Relaxed structures from a DFT study of an interstitial O2 molecule in amorphous Ga-Zn oxide (Ga:Zn = 1:1)

They can include metastable forms and reference structures, such as a clean host or a free molecule. Learned potentials proposed many of the starting structures, and made any amorphous part.

A periodic cell (Ga36O92Zn36, charge -2), relaxed in HSE06:
164
Lattice="12.65 0 0 0 12.65 0 0 0 12.65" pbc="T T T"
O 5.363 3.423 0.157
O 7.042 10.048 0.243
Zn 10.614 0.052 0.43
O 10.181 9.258 0.454
O 5.676 0.548 0.553
O 11.12 6.537 0.621
Ga 6.521 8.218 0.609
Ga 3.974 12.401 0.741
Ga 9.352 3.207 0.835
Ga 3.952 4.294 0.936
O 4.222 10.597 0.922
O 6.609 6.279 0.972
Zn 9.449 7.438 0.988
Zn 7.068 11.844 0.954
O 10.678 1.903 1.057
O 2.598 3.009 1.121
O 7.952 5.767 1.118
Ga 6.22 2.206 1.219
Zn 2.566 9.498 1.176
O 1.035 5.869 1.303
Zn 11.698 9.881 1.283
O 0.916 10.613 1.271
O 7.947 2.416 1.825
O 10.003 4.5 2.004
Ga 11.859 5.469 1.958
O 3.91 5.652 2.117
O 11.316 11.833 2.058
O 0.618 1.149 2.304
O 3.391 0.361 2.38
Ga 0.473 11.969 2.441
Ga 2.348 1.842 2.514
Ga 11.704 2.21 2.504
Ga 2.259 6.402 2.526
O 6.13 8.443 2.457
O 2.358 8.244 2.645
O 12.491 3.843 2.731
O 5.338 2.494 2.841
Zn 5.562 6.548 2.799
Ga 8.56 5.431 2.934
O 6.488 11.969 2.913
O 9.145 7.325 2.987
Zn 5.311 10.156 3.112
O 11.714 9.232 3.153
Zn 5.101 0.583 3.373
O 6.742 5.184 3.544
Zn 10.436 11.034 3.548
O 11.799 6.4 3.637
Zn 8.53 1.977 3.74
O 8.831 10.134 3.667
Zn 0.92 9.289 3.764
Ga 10.689 7.881 3.863
Zn 7.677 8.576 3.899
O 10.701 2.217 4.102
O 1.003 11.277 4.051
O 9.085 0.189 4.171
O 2.264 2.469 4.211
Ga 6.056 3.621 4.16
O 1.992 5.643 4.199
O 3.72 10.271 4.23
Zn 1.043 3.915 4.268
Ga 7.723 11.48 4.322
O 9.205 4.863 4.585
Zn 3.384 8.449 4.584
Zn 10.924 4.194 4.669
O 6.491 10.016 4.727
O 4.653 6.963 4.763
O 7.301 2.682 5.108
O 4.378 0.727 5.187
Zn 0.452 6.498 5.192
O 4.579 3.802 5.283
O 1.53 8.255 5.31
O 11.157 11.624 5.288
Ga 10.586 0.799 5.369
Zn 3.547 5.459 5.371
Ga 3.546 2.323 5.514
O 7.574 7.481 5.521
Zn 3.444 11.545 5.586
O 12.512 4.446 5.689
O 10.666 8.38 5.654
Ga 0.354 11.82 5.69
O 12.501 1.028 6.015
Zn 8.418 5.826 6.02
Ga 5.954 6.977 6.111
O 7.334 12.107 6.125
Zn 5.73 0.41 6.543
Zn 6.244 10.134 6.547
Zn 10.81 10.141 6.606
O 1.959 12.278 6.637
O 9.655 1.22 6.907
Zn 7.177 3.277 7.003
O 6.596 5.345 6.987
O 2.602 2.5 7.131
Zn 0.982 8.565 7.141
O 0.177 10.445 7.104
O 4.747 11.335 7.112
O 3.135 5.621 7.248
O 12.563 6.832 7.166
Ga 10.791 7.362 7.202
Ga 1.204 1.249 7.256
O 9.848 5.844 7.294
O 5.16 8.119 7.326
Ga 8.571 12.453 7.435
Zn 12.605 4.84 7.547
O 6 1.896 7.683
O 9.501 10.935 7.72
Zn 3.473 7.284 8.228
Ga 2.998 4.08 8.26
O 7.002 9.98 8.271
O 10.412 8.655 8.433
Zn 10.043 2.183 8.565
Ga 1.097 11.272 8.569
O 8.478 3.457 8.731
O 2.115 8.567 8.666
O 0.534 0.462 8.829
O 11.367 3.728 8.823
Zn 5.96 5.412 8.827
Ga 8.725 9.518 8.768
O 1.288 4.205 8.851
Ga 4.476 11.15 8.899
Zn 9.811 4.96 8.966
Ga 6 8.525 9.015
O 7.917 0.262 9.113
O 4.529 4.15 9.245
Ga 6.337 1.163 9.323
O 2.737 11.6 9.312
O 7.732 7.886 9.37
O 4.949 6.945 9.618
O 10.461 0.902 9.917
O 4.882 9.704 9.929
O 5.102 12.608 9.86
O 0.355 10.331 9.982
Ga 0.049 3.735 10.124
Zn 11.262 9.448 10.078
Zn 3.287 0.499 10.353
Ga 12.167 0.727 10.43
O 7.135 5.302 10.435
Ga 1.429 8.626 10.436
O 9.391 10.221 10.433
Ga 7.838 3.599 10.528
O 9.921 6.165 10.495
Zn 9.125 12.306 10.526
O 6.354 2.504 10.577
O 3.22 2.346 10.74
Ga 8.194 6.778 10.756
O 12.313 7.997 10.869
Ga 4.684 3.395 10.957
O 2.36 7.07 10.98
O 0.325 2.243 11.109
O 12.609 5.076 11.328
Ga 4.14 6.74 11.266
Ga 11.455 6.502 11.475
O 9.098 3.292 11.725
O 2.287 9.634 11.806
Zn 4.302 9.747 11.751
O 3.649 5.012 11.867
Zn 1.144 11.243 11.919
O 12.134 12.253 11.854
Zn 1.589 5.747 12.111
O 2.574 0.104 12.225
Zn 1.937 2.067 12.171
O 8.134 7.929 12.174
Ga 8.773 9.983 12.216
O 4.898 7.973 12.37
O 8.863 11.975 12.484
